Relaxed surfaces of ZrFe2Ge2 (I4/mmm)

Miller indices refer to the conventional cell with roughly a = 3.8 Å, c = 10.6 Å. A slab's termination, or an adsorbate's site, needn't be the most stable one. Unless it was free, the lattice is the bulk crystal's, which may come from another functional.

A (103) slab (16 Fe, 16 Ge and 8 Zr atoms), relaxed in r2SCAN:
40
Lattice="3.7398 0 0 0 15.7143 0 0 0 24.1649" pbc="T T F"
Ge 0 7.205 7.612
Ge 1.87 15.062 7.612
Fe 1.87 1.725 8.006
Fe 0 9.582 8.006
Ge 0 3.152 8.227
Ge 1.87 11.009 8.227
Zr 1.87 5.299 8.398
Zr 0 13.156 8.398
Fe 0 0.525 8.866
Fe 1.87 8.382 8.866
Fe 0 7.085 10.132
Fe 1.87 14.942 10.132
Ge 0 4.575 10.343
Ge 1.87 12.433 10.343
Zr 1.87 2.466 10.719
Zr 0 10.323 10.719
Ge 0 0.313 11.254
Ge 1.87 8.17 11.254
Fe 1.87 5.752 11.391
Fe 0 13.609 11.391
Fe 0 4.469 12.774
Fe 1.87 12.327 12.774
Ge 0 2.051 12.911
Ge 1.87 9.909 12.911
Zr 0 7.755 13.446
Zr 1.87 15.612 13.446
Ge 1.87 5.646 13.822
Ge 0 13.503 13.822
Fe 1.87 3.137 14.033
Fe 0 10.994 14.033
Fe 0 1.839 15.299
Fe 1.87 9.696 15.299
Zr 0 4.922 15.767
Zr 1.87 12.779 15.767
Ge 1.87 7.069 15.938
Ge 0 14.926 15.938
Fe 1.87 0.639 16.159
Fe 0 8.497 16.159
Ge 1.87 3.016 16.553
Ge 0 10.873 16.553

A (001) slab (8 Fe, 8 Ge and 4 Zr atoms), relaxed in r2SCAN:
20
Lattice="3.7398 0 0 0 7.4796 0 0 0 26.003" pbc="T T F"
Zr 1.87 1.87 8.081
Ge 0 3.822 8.542
Ge 0 7.397 8.542
Fe 1.87 0.063 10.233
Fe 1.87 3.676 10.233
Fe 0 5.61 10.174
Fe 0 1.87 10.323
Ge 1.87 5.61 11.721
Ge 1.87 1.87 11.878
Zr 0 0 13.003
Zr 0 3.74 13.003
Ge 1.87 5.61 14.128
Ge 1.87 1.87 14.285
Fe 0 5.61 15.683
Fe 0 1.87 15.832
Fe 1.87 3.803 15.772
Fe 1.87 7.416 15.772
Ge 0 0.082 17.464
Ge 0 3.657 17.464
Zr 1.87 5.61 17.925

A (105) slab (24 Fe, 24 Ge and 12 Zr atoms, net moment 0.4 μB), relaxed in r2SCAN:
60
Lattice="3.7398 0 0 0 21.696 0 0 0 26.3797" pbc="T T F"
Ge 1.87 2.299 7.411
Ge 0 13.014 7.721
Zr 0 0.391 7.931
Fe 1.87 4.463 8.395
Fe 0 15.289 8.368
Fe 0 3.093 8.957
Ge 0 5.763 8.965
Ge 1.87 16.56 8.969
Fe 1.87 13.943 9.079
Ge 1.87 20.532 9.165
Ge 0 9.836 9.33
Zr 1.87 7.789 9.665
Zr 0 18.525 9.677
Fe 1.87 1.401 9.849
Fe 0 12.188 9.934
Fe 0 21.464 10.711
Fe 1.87 10.582 10.841
Ge 0 2.172 11.178
Zr 1.87 4.43 11.193
Ge 1.87 12.987 11.264
Zr 0 15.192 11.275
Ge 0 6.573 11.363
Ge 1.87 17.352 11.4
Fe 1.87 19.869 11.66
Fe 0 9.033 11.779
Fe 1.87 7.393 12.71
Fe 0 18.281 12.669
Ge 0 20.687 13.018
Ge 1.87 9.776 13.148
Zr 1.87 1.212 13.165
Ge 0 3.429 13.231
Zr 0 11.993 13.214
Ge 1.87 14.214 13.362
Fe 0 5.812 13.669
Fe 1.87 16.62 13.711
Fe 1.87 4.172 14.601
Fe 0 15.031 14.72
Ge 1.87 6.632 15.017
Ge 0 17.549 14.979
Ge 0 0.218 15.115
Zr 1.87 19.709 15.105
Zr 0 8.775 15.187
Ge 1.87 11.033 15.202
Fe 0 2.622 15.539
Fe 1.87 13.437 15.669
Fe 1.87 1.017 16.445
Fe 0 11.804 16.53
Zr 0 5.416 16.715
Zr 1.87 16.376 16.703
Ge 1.87 3.368 17.049
Ge 0 14.369 17.215
Fe 0 20.958 17.301
Ge 1.87 7.442 17.415
Fe 1.87 10.112 17.423
Ge 0 18.341 17.41
Fe 0 8.742 17.985
Fe 1.87 19.612 18.011
Zr 1.87 12.814 18.449
Ge 1.87 0.191 18.658
Ge 0 10.906 18.968

A (116) slab (28 Fe, 28 Ge and 14 Zr atoms), relaxed in r2SCAN:
70
Lattice="5.2889 0 0 0 19.3084 0 0 0 25.0839" pbc="T T F"
Ge 0 8.148 7.408
Ge 0 17.802 7.408
Fe 1.164 0.501 8.223
Fe 4.125 0.501 8.223
Ge 0 2.678 8.167
Fe 1.164 10.155 8.223
Fe 4.125 10.155 8.223
Ge 0 12.333 8.167
Zr 0 5.508 8.336
Zr 0 15.162 8.336
Ge 2.644 5.91 8.788
Ge 2.644 15.564 8.788
Fe 1.325 7.931 9.535
Fe 3.964 7.931 9.535
Fe 1.325 17.585 9.535
Fe 3.964 17.585 9.535
Zr 2.644 3.154 9.59
Zr 2.644 12.809 9.59
Ge 2.644 0.266 10.059
Ge 2.644 9.92 10.059
Ge 0 3.748 10.48
Ge 0 13.403 10.48
Zr 0 0.977 10.982
Fe 1.339 5.778 10.992
Fe 3.95 5.778 10.992
Zr 0 10.631 10.982
Fe 1.339 15.432 10.992
Fe 3.95 15.432 10.992
Ge 0 7.731 11.572
Ge 0 17.385 11.572
Ge 2.644 1.634 12.052
Ge 2.644 11.289 12.052
Fe 1.317 3.616 12.542
Fe 3.972 3.616 12.542
Zr 2.644 8.443 12.542
Fe 1.317 13.27 12.542
Fe 3.972 13.27 12.542
Zr 2.644 18.097 12.542
Ge 2.644 5.598 13.032
Ge 2.644 15.252 13.032
Ge 0 9.156 13.512
Ge 0 18.81 13.512
Fe 1.339 1.454 14.092
Fe 3.95 1.454 14.092
Zr 0 6.255 14.102
Fe 1.339 11.108 14.092
Fe 3.95 11.108 14.092
Zr 0 15.909 14.102
Ge 0 3.484 14.604
Ge 0 13.138 14.604
Ge 2.644 6.966 15.025
Ge 2.644 16.621 15.025
Zr 2.644 4.078 15.494
Fe 1.325 8.955 15.549
Fe 3.964 8.955 15.549
Zr 2.644 13.732 15.494
Fe 1.325 18.609 15.549
Fe 3.964 18.609 15.549
Ge 2.644 1.323 16.296
Ge 2.644 10.977 16.296
Zr 0 1.724 16.748
Zr 0 11.378 16.748
Ge 0 4.554 16.917
Fe 1.164 6.731 16.861
Fe 4.125 6.731 16.861
Ge 0 14.208 16.917
Fe 1.164 16.385 16.861
Fe 4.125 16.385 16.861
Ge 0 8.738 17.676
Ge 0 18.392 17.676
